Relaxed structures from a DFT study of interstitial H at the Lomer edge dislocation in Si (Fd-3m)

They can include metastable forms and reference structures, such as a clean host or a free molecule. Learned potentials proposed many of the starting structures, and made any amorphous part.

The defect in the dipole's cell (HSi560, net moment 1 μB), relaxed in r2SCAN:
561
Lattice="19.118 -19.3038 -1.9265 19.1181 19.3038 1.9234 0 0 15.3992" pbc="T T T"
Si 19.197 -17.249 -0.002
Si 21.214 -15.867 -0.002
Si 17.388 -15.843 -0.002
Si 15.894 -11.678 -0.001
Si 19.628 -11.739 -0.002
Si 23.468 -11.734 -0.002
Si 12.122 -11.56 -0.002
Si 25.449 -10.371 -0.002
Si 10.193 -10.292 -0.001
Si 14.047 -10.296 -0.002
Si 17.784 -10.317 -0.002
Si 21.551 -10.345 -0.002
Si 8.274 -6.472 -0.001
Si 12.116 -6.471 -0.001
Si 15.828 -6.309 -0.001
Si 19.536 -6.189 -0.002
Si 23.404 -6.163 -0.002
Si 27.361 -6.044 -0.002
Si 31.286 -6.048 -0.002
Si 10.195 -5.238 -0.001
Si 6.492 -5.023 -0.001
Si 13.9 -5.022 -0.001
Si 17.581 -4.814 -0.002
Si 21.403 -4.801 -0.002
Si 25.303 -4.743 -0.002
Si 33.341 -4.742 -0.002
Si 29.33 -4.589 -0.002
Si 9.001 -1.246 -0.001
Si 11.381 -1.246 -0.001
Si 5.411 -0.765 0
Si 14.964 -0.765 -0.002
Si 27.066 -0.787 -0.002
Si 1.541 -0.709 0
Si 18.818 -0.705 -0.001
Si 22.639 -0.676 -0.001
Si 35.906 -0.668 -0.003
Si 31.964 -0.551 -0.003
Si 18.849 -18.593 1.923
Si 17.578 -14.486 1.923
Si 21.394 -14.496 1.923
Si 19.53 -13.107 1.923
Si 23.395 -13.136 1.922
Si 15.829 -12.988 1.925
Si 10.194 -9.011 1.924
Si 14.049 -9.011 1.923
Si 17.785 -8.981 1.923
Si 21.553 -8.953 1.922
Si 25.451 -8.936 1.923
Si 29.315 -8.932 1.924
Si 8.262 -7.747 1.924
Si 12.126 -7.747 1.923
Si 15.893 -7.623 1.923
Si 19.63 -7.558 1.922
Si 23.473 -7.568 1.922
Si 27.38 -7.489 1.924
Si 10.195 -3.993 1.924
Si 6.584 -3.722 1.924
Si 13.807 -3.721 1.924
Si 17.393 -3.457 1.923
Si 21.231 -3.426 1.921
Si 25.187 -3.343 1.921
Si 33.471 -3.345 1.924
Si 8.506 -2.478 1.924
Si 11.884 -2.478 1.924
Si 4.987 -2.098 1.925
Si 15.403 -2.096 1.923
Si 19.203 -2.048 1.922
Si 23.078 -2.009 1.922
Si 35.573 -2.021 1.923
Si 31.579 -1.9 1.928
Si 7.937 1.894 1.924
Si 12.442 1.895 1.925
Si 3.937 2.021 1.924
Si 16.436 2.026 1.925
Si 20.285 2.065 1.929
Si 34.518 2.099 1.921
Si 27.604 2.438 1.916
Si 31.007 2.492 1.932
Si 10.189 3.11 1.924
Si 6.042 3.342 1.924
Si 14.334 3.345 1.926
Si 18.273 3.444 1.925
Si 25.699 3.721 1.918
Si 32.929 3.732 1.927
Si 29.287 3.973 1.917
Si 8.257 7.481 1.924
Si 12.129 7.481 1.924
Si 16.034 7.57 1.925
Si 19.868 7.577 1.927
Si 23.61 7.627 1.924
Si 27.379 7.749 1.923
Si 10.194 8.924 1.924
Si 14.056 8.931 1.925
Si 17.947 8.966 1.925
Si 21.72 8.989 1.924
Si 25.455 9.012 1.923
Si 23.682 12.995 1.923
Si 16.113 13.137 1.924
Si 19.977 13.11 1.924
Si 18.114 14.498 1.924
Si 21.929 14.488 1.924
Si 29.366 -3.168 1.957
Si 27.159 -1.99 1.986
Si 24.007 2.2 1.995
Si 22.045 3.529 1.958
Si 19.198 -17.249 3.848
Si 21.215 -15.867 3.848
Si 17.389 -15.842 3.848
Si 15.895 -11.677 3.85
Si 19.628 -11.739 3.847
Si 23.468 -11.733 3.847
Si 12.122 -11.562 3.846
Si 25.449 -10.37 3.848
Si 10.194 -10.291 3.849
Si 14.046 -10.297 3.847
Si 17.785 -10.316 3.849
Si 21.552 -10.345 3.847
Si 8.274 -6.472 3.849
Si 12.116 -6.472 3.848
Si 15.827 -6.311 3.848
Si 19.535 -6.19 3.846
Si 23.401 -6.166 3.847
Si 10.195 -5.238 3.849
Si 6.492 -5.022 3.849
Si 13.899 -5.023 3.848
Si 17.579 -4.815 3.848
Si 21.401 -4.801 3.845
Si 25.296 -4.743 3.848
Si 33.34 -4.742 3.85
Si 9.003 -1.244 3.848
Si 11.385 -1.245 3.849
Si 5.411 -0.765 3.85
Si 14.976 -0.765 3.848
Si 1.54 -0.709 3.85
Si 18.847 -0.707 3.848
Si 22.719 -0.665 3.848
Si 35.905 -0.667 3.847
Si 26.677 -0.553 3.84
Si 31.965 -0.545 3.85
Si 7.545 0.544 3.849
Si 12.84 0.545 3.849
Si 3.603 0.668 3.849
Si 16.781 0.671 3.848
Si 20.653 0.717 3.848
Si 24.52 0.773 3.841
Si 34.098 0.767 3.847
Si 30.508 1.244 3.848
Si 10.191 4.571 3.849
Si 6.168 4.74 3.849
Si 25.61 5.024 3.845
Si 29.302 5.229 3.841
Si 8.23 6.034 3.849
Si 23.677 6.312 3.848
Si 27.389 6.476 3.849
Si 31.225 6.465 3.843
Si 21.723 10.323 3.849
Si 25.457 10.295 3.848
Si 14.061 10.365 3.85
Si 19.878 11.744 3.849
Si 23.613 11.683 3.848
Si 22.119 15.845 3.848
Si 18.295 15.868 3.849
Si 20.31 17.251 3.848
Si 31.293 -6.061 3.861
Si 27.357 -6.046 3.851
Si 29.341 -4.614 3.871
Si 28.127 1.238 3.852
Si 14.212 4.742 3.851
Si 18.102 4.813 3.852
Si 21.889 4.861 3.878
Si 33.019 5.03 3.851
Si 12.152 6.035 3.85
Si 16.103 6.17 3.851
Si 19.947 6.227 3.863
Si 17.952 10.353 3.851
Si 16.036 11.737 3.85
Si 12.137 11.811 3.851
Si 18.849 -18.593 5.773
Si 17.579 -14.485 5.773
Si 21.394 -14.496 5.772
Si 19.531 -13.106 5.772
Si 23.395 -13.136 5.772
Si 15.827 -12.991 5.773
Si 10.195 -9.011 5.774
Si 14.047 -9.013 5.773
Si 17.786 -8.979 5.773
Si 21.552 -8.954 5.772
Si 25.449 -8.937 5.774
Si 29.314 -8.932 5.775
Si 8.263 -7.746 5.774
Si 12.127 -7.746 5.774
Si 15.892 -7.625 5.773
Si 19.63 -7.557 5.772
Si 23.471 -7.569 5.772
Si 27.377 -7.489 5.775
Si 10.194 -3.993 5.774
Si 6.584 -3.721 5.774
Si 13.806 -3.722 5.774
Si 17.389 -3.459 5.773
Si 21.217 -3.433 5.772
Si 25.164 -3.344 5.772
Si 33.464 -3.343 5.773
Si 29.319 -3.12 5.773
Si 8.506 -2.477 5.773
Si 11.883 -2.479 5.774
Si 4.987 -2.098 5.774
Si 15.402 -2.098 5.773
Si 19.198 -2.052 5.773
Si 23.059 -2.019 5.772
Si 35.57 -2.02 5.772
Si 27.059 -1.899 5.771
Si 31.569 -1.897 5.773
Si 7.938 1.894 5.774
Si 12.447 1.894 5.774
Si 3.937 2.021 5.774
Si 16.448 2.023 5.774
Si 20.305 2.058 5.774
Si 24.101 2.104 5.771
Si 34.521 2.1 5.772
Si 27.62 2.475 5.773
Si 31.001 2.479 5.773
Si 10.192 3.109 5.774
Si 6.043 3.342 5.774
Si 14.341 3.342 5.774
Si 18.288 3.439 5.773
Si 22.11 3.469 5.775
Si 25.701 3.723 5.771
Si 32.924 3.723 5.772
Si 29.309 3.99 5.771
Si 8.256 7.481 5.774
Si 12.129 7.481 5.775
Si 16.034 7.571 5.776
Si 19.864 7.583 5.785
Si 23.613 7.626 5.773
Si 27.38 7.75 5.774
Si 10.194 8.923 5.775
Si 14.056 8.932 5.776
Si 17.944 8.97 5.78
Si 21.722 8.987 5.774
Si 25.456 9.013 5.774
Si 23.682 12.996 5.773
Si 16.112 13.139 5.774
Si 19.978 13.111 5.774
Si 18.114 14.498 5.774
Si 21.929 14.489 5.773
Si 19.198 -17.249 7.698
Si 21.215 -15.867 7.697
Si 17.39 -15.841 7.698
Si 15.896 -11.676 7.697
Si 19.628 -11.739 7.698
Si 23.467 -11.734 7.697
Si 12.122 -11.562 7.702
Si 25.448 -10.373 7.697
Si 10.194 -10.291 7.698
Si 14.046 -10.297 7.7
Si 17.785 -10.315 7.697
Si 21.551 -10.345 7.697
Si 8.274 -6.472 7.699
Si 12.116 -6.472 7.699
Si 15.826 -6.311 7.698
Si 19.532 -6.192 7.698
Si 23.397 -6.167 7.697
Si 27.352 -6.038 7.698
Si 31.278 -6.042 7.697
Si 10.195 -5.238 7.699
Si 6.492 -5.022 7.699
Si 13.899 -5.023 7.699
Si 17.578 -4.816 7.698
Si 21.397 -4.804 7.698
Si 25.29 -4.742 7.698
Si 33.336 -4.74 7.698
Si 29.316 -4.578 7.697
Si 9.004 -1.244 7.698
Si 11.385 -1.245 7.699
Si 5.411 -0.765 7.699
Si 14.977 -0.765 7.698
Si 1.54 -0.709 7.699
Si 18.849 -0.708 7.698
Si 22.723 -0.666 7.698
Si 35.904 -0.666 7.697
Si 26.665 -0.547 7.697
Si 31.961 -0.545 7.697
Si 7.545 0.544 7.699
Si 12.842 0.544 7.699
Si 3.603 0.668 7.699
Si 16.784 0.67 7.698
Si 20.657 0.713 7.698
Si 24.527 0.77 7.698
Si 34.096 0.767 7.697
Si 28.122 1.242 7.697
Si 30.504 1.245 7.697
Si 10.192 4.57 7.699
Si 6.168 4.739 7.699
Si 14.216 4.74 7.699
Si 18.11 4.809 7.698
Si 21.923 4.823 7.698
Si 25.607 5.024 7.698
Si 33.017 5.025 7.697
Si 29.31 5.236 7.697
Si 8.23 6.033 7.699
Si 12.154 6.033 7.699
Si 16.109 6.166 7.698
Si 19.969 6.203 7.698
Si 23.679 6.313 7.698
Si 27.391 6.472 7.698
Si 31.231 6.471 7.697
Si 21.725 10.324 7.698
Si 25.457 10.298 7.698
Si 14.063 10.36 7.704
Si 17.948 10.361 7.699
Si 16.032 11.741 7.7
Si 19.879 11.744 7.699
Si 23.614 11.685 7.698
Si 12.14 11.804 7.707
Si 22.118 15.845 7.698
Si 18.292 15.869 7.699
Si 20.309 17.251 7.698
Si 18.849 -18.593 9.623
Si 17.578 -14.485 9.623
Si 21.393 -14.496 9.623
Si 19.53 -13.107 9.623
Si 23.394 -13.136 9.622
Si 15.829 -12.988 9.621
Si 10.194 -9.011 9.624
Si 14.049 -9.011 9.624
Si 17.785 -8.981 9.623
Si 21.552 -8.954 9.623
Si 25.449 -8.937 9.621
Si 29.314 -8.933 9.62
Si 8.262 -7.747 9.624
Si 12.126 -7.747 9.623
Si 15.893 -7.623 9.624
Si 19.63 -7.558 9.624
Si 23.471 -7.569 9.622
Si 27.377 -7.49 9.62
Si 10.194 -3.993 9.624
Si 6.584 -3.721 9.624
Si 13.806 -3.722 9.623
Si 17.389 -3.459 9.623
Si 21.217 -3.433 9.623
Si 25.164 -3.344 9.623
Si 33.464 -3.342 9.622
Si 29.319 -3.119 9.622
Si 8.506 -2.477 9.623
Si 11.883 -2.478 9.624
Si 4.987 -2.098 9.624
Si 15.402 -2.097 9.623
Si 19.198 -2.052 9.624
Si 23.059 -2.019 9.624
Si 35.57 -2.02 9.621
Si 27.059 -1.899 9.624
Si 31.569 -1.896 9.621
Si 7.938 1.894 9.624
Si 12.447 1.894 9.623
Si 3.937 2.021 9.624
Si 16.448 2.023 9.623
Si 20.305 2.058 9.622
Si 24.101 2.104 9.625
Si 34.521 2.1 9.621
Si 27.62 2.475 9.621
Si 31.002 2.479 9.622
Si 10.192 3.109 9.623
Si 6.043 3.342 9.623
Si 14.341 3.342 9.623
Si 18.288 3.44 9.623
Si 22.11 3.469 9.622
Si 25.701 3.723 9.624
Si 32.924 3.723 9.622
Si 29.309 3.99 9.623
Si 8.256 7.48 9.623
Si 12.13 7.479 9.623
Si 16.038 7.566 9.622
Si 19.865 7.583 9.612
Si 23.614 7.626 9.623
Si 27.38 7.75 9.621
Si 10.193 8.921 9.623
Si 14.061 8.923 9.623
Si 17.945 8.969 9.618
Si 21.723 8.987 9.622
Si 25.456 9.013 9.622
Si 23.681 12.996 9.623
Si 16.109 13.14 9.625
Si 19.977 13.111 9.623
Si 18.112 14.499 9.623
Si 21.929 14.489 9.623
Si 19.197 -17.249 11.548
Si 21.214 -15.867 11.547
Si 17.388 -15.843 11.548
Si 15.894 -11.678 11.548
Si 19.628 -11.739 11.548
Si 23.468 -11.734 11.547
Si 12.122 -11.561 11.55
Si 25.449 -10.371 11.547
Si 10.193 -10.292 11.549
Si 14.047 -10.296 11.549
Si 17.784 -10.316 11.548
Si 21.551 -10.345 11.548
Si 8.274 -6.472 11.549
Si 12.116 -6.472 11.548
Si 15.827 -6.31 11.548
Si 19.535 -6.19 11.549
Si 23.401 -6.166 11.548
Si 31.293 -6.062 11.534
Si 27.358 -6.046 11.543
Si 10.195 -5.238 11.549
Si 6.491 -5.023 11.548
Si 13.899 -5.023 11.548
Si 17.579 -4.815 11.548
Si 21.4 -4.801 11.55
Si 25.296 -4.743 11.547
Si 33.341 -4.744 11.544
Si 29.341 -4.614 11.524
Si 9.003 -1.244 11.548
Si 11.385 -1.245 11.549
Si 5.411 -0.765 11.549
Si 14.976 -0.764 11.548
Si 1.54 -0.709 11.549
Si 18.847 -0.707 11.549
Si 22.718 -0.664 11.548
Si 35.905 -0.667 11.546
Si 31.965 -0.545 11.544
Si 7.545 0.544 11.549
Si 12.84 0.545 11.548
Si 3.603 0.668 11.549
Si 16.781 0.671 11.548
Si 20.653 0.717 11.548
Si 34.098 0.767 11.545
Si 28.127 1.238 11.542
Si 30.508 1.245 11.547
Si 10.191 4.57 11.548
Si 6.168 4.739 11.549
Si 14.213 4.741 11.547
Si 18.103 4.812 11.546
Si 21.889 4.861 11.519
Si 33.02 5.03 11.543
Si 8.23 6.033 11.549
Si 12.152 6.034 11.548
Si 16.104 6.167 11.548
Si 19.948 6.227 11.534
Si 23.677 6.312 11.548
Si 27.389 6.476 11.546
Si 21.723 10.323 11.546
Si 25.457 10.295 11.547
Si 14.063 10.359 11.543
Si 17.953 10.353 11.546
Si 16.036 11.735 11.547
Si 19.878 11.743 11.547
Si 23.613 11.683 11.547
Si 12.141 11.804 11.54
Si 22.118 15.845 11.548
Si 18.293 15.869 11.548
Si 20.309 17.251 11.548
Si 26.677 -0.553 11.555
Si 24.52 0.773 11.554
Si 25.61 5.024 11.55
Si 29.302 5.229 11.554
Si 31.225 6.465 11.551
Si 29.366 -3.168 13.438
Si 27.159 -1.99 13.409
Si 24.008 2.2 13.401
Si 22.046 3.529 13.439
Si 18.85 -18.593 13.473
Si 17.577 -14.486 13.472
Si 21.393 -14.496 13.472
Si 19.53 -13.107 13.472
Si 23.394 -13.136 13.472
Si 15.827 -12.99 13.473
Si 10.194 -9.011 13.474
Si 14.049 -9.011 13.473
Si 17.785 -8.98 13.473
Si 21.553 -8.953 13.473
Si 25.451 -8.936 13.472
Si 29.315 -8.932 13.471
Si 8.262 -7.747 13.474
Si 12.126 -7.746 13.473
Si 15.893 -7.623 13.473
Si 19.63 -7.558 13.473
Si 23.473 -7.568 13.473
Si 27.38 -7.489 13.471
Si 10.195 -3.993 13.473
Si 6.584 -3.722 13.473
Si 13.807 -3.721 13.473
Si 17.393 -3.457 13.473
Si 21.231 -3.426 13.475
Si 25.187 -3.343 13.474
Si 33.472 -3.346 13.471
Si 8.506 -2.478 13.472
Si 11.884 -2.478 13.474
Si 4.987 -2.099 13.474
Si 15.402 -2.096 13.473
Si 19.203 -2.048 13.475
Si 23.077 -2.008 13.474
Si 35.573 -2.021 13.471
Si 31.579 -1.901 13.466
Si 7.937 1.894 13.473
Si 12.443 1.895 13.473
Si 3.937 2.021 13.474
Si 16.437 2.025 13.471
Si 20.285 2.064 13.468
Si 34.518 2.099 13.471
Si 27.604 2.438 13.478
Si 31.007 2.493 13.462
Si 10.19 3.109 13.473
Si 6.042 3.342 13.473
Si 14.334 3.345 13.472
Si 18.275 3.443 13.473
Si 25.699 3.721 13.478
Si 32.929 3.732 13.467
Si 29.287 3.974 13.477
Si 8.256 7.481 13.473
Si 12.129 7.481 13.473
Si 16.034 7.57 13.473
Si 19.868 7.577 13.47
Si 23.61 7.627 13.471
Si 27.379 7.749 13.472
Si 10.194 8.923 13.472
Si 14.056 8.931 13.472
Si 17.947 8.965 13.473
Si 21.72 8.989 13.472
Si 25.455 9.012 13.472
Si 23.682 12.995 13.472
Si 16.114 13.137 13.472
Si 19.978 13.11 13.473
Si 18.114 14.498 13.473
Si 21.929 14.488 13.473
H 25.561 0.08 15.398
Si 7.545 0.544 15.398
Si 12.833 0.545 15.398
Si 3.603 0.668 15.399
Si 16.763 0.675 15.398
Si 20.614 0.722 15.398
Si 34.098 0.763 15.396
Si 24.159 1.027 15.398
Si 28.183 1.218 15.397
Si 30.547 1.27 15.397
Si 10.191 4.571 15.398
Si 6.168 4.74 15.398
Si 14.213 4.741 15.398
Si 18.102 4.813 15.398
Si 21.902 4.843 15.398
Si 25.602 5.028 15.398
Si 33.017 5.027 15.397
Si 29.303 5.229 15.397
Si 8.23 6.034 15.398
Si 12.152 6.034 15.398
Si 16.103 6.17 15.398
Si 19.956 6.216 15.398
Si 23.673 6.316 15.397
Si 27.388 6.473 15.397
Si 31.225 6.465 15.397
Si 21.723 10.323 15.397
Si 25.456 10.295 15.397
Si 14.061 10.364 15.398
Si 17.952 10.353 15.398
Si 16.035 11.737 15.398
Si 19.878 11.744 15.398
Si 23.613 11.683 15.397
Si 12.137 11.811 15.396
Si 22.119 15.844 15.398
Si 18.295 15.867 15.398
Si 20.31 17.251 15.398
